Relaxed structures from a DFT study of the gas-phase abstraction Ir(MeCp)(chd) + NH2 → Ir(cyclo[CH2CHCHCHCHCH])(MeCp) + NH3; chd: 1,3-cyclohexadiene

They can include metastable forms and fragments. Learned potentials proposed many of the starting structures.

The reactants' complex (12 C, 17 H, 1 Ir and 1 N atoms, doublet), relaxed in ωB97X-D3(BJ):
31
pbc="F F F"
Ir 0.51 -0.092 -0.39
C -0.439 1.465 -3.216
H -0.885 0.57 -3.674
H -1.228 1.994 -2.663
H -0.088 2.127 -4.026
C 0.694 1.092 -2.306
C 1.53 -0.063 -2.405
H 1.415 -0.858 -3.142
C 2.552 0.005 -1.397
H 3.345 -0.723 -1.234
C 2.327 1.188 -0.64
H 2.925 1.531 0.203
C 1.173 1.853 -1.184
H 0.764 2.806 -0.848
C -2.259 -0.556 1.028
H -3.209 -0.583 0.484
C -1.265 0.47 0.629
H -1.692 1.346 0.128
C -0.112 0.651 1.473
H 0.268 1.676 1.566
C -0.002 -0.123 2.774
H -0.452 0.518 3.556
H 1.054 -0.258 3.053
C -0.723 -1.476 2.771
H -0.892 -1.811 3.808
H -0.072 -2.233 2.301
C -2.032 -1.432 2.019
H -2.801 -2.168 2.279
N 0.009 -1.965 -0.25
H -0.877 -2.28 0.116
H 0.464 -2.668 -0.814
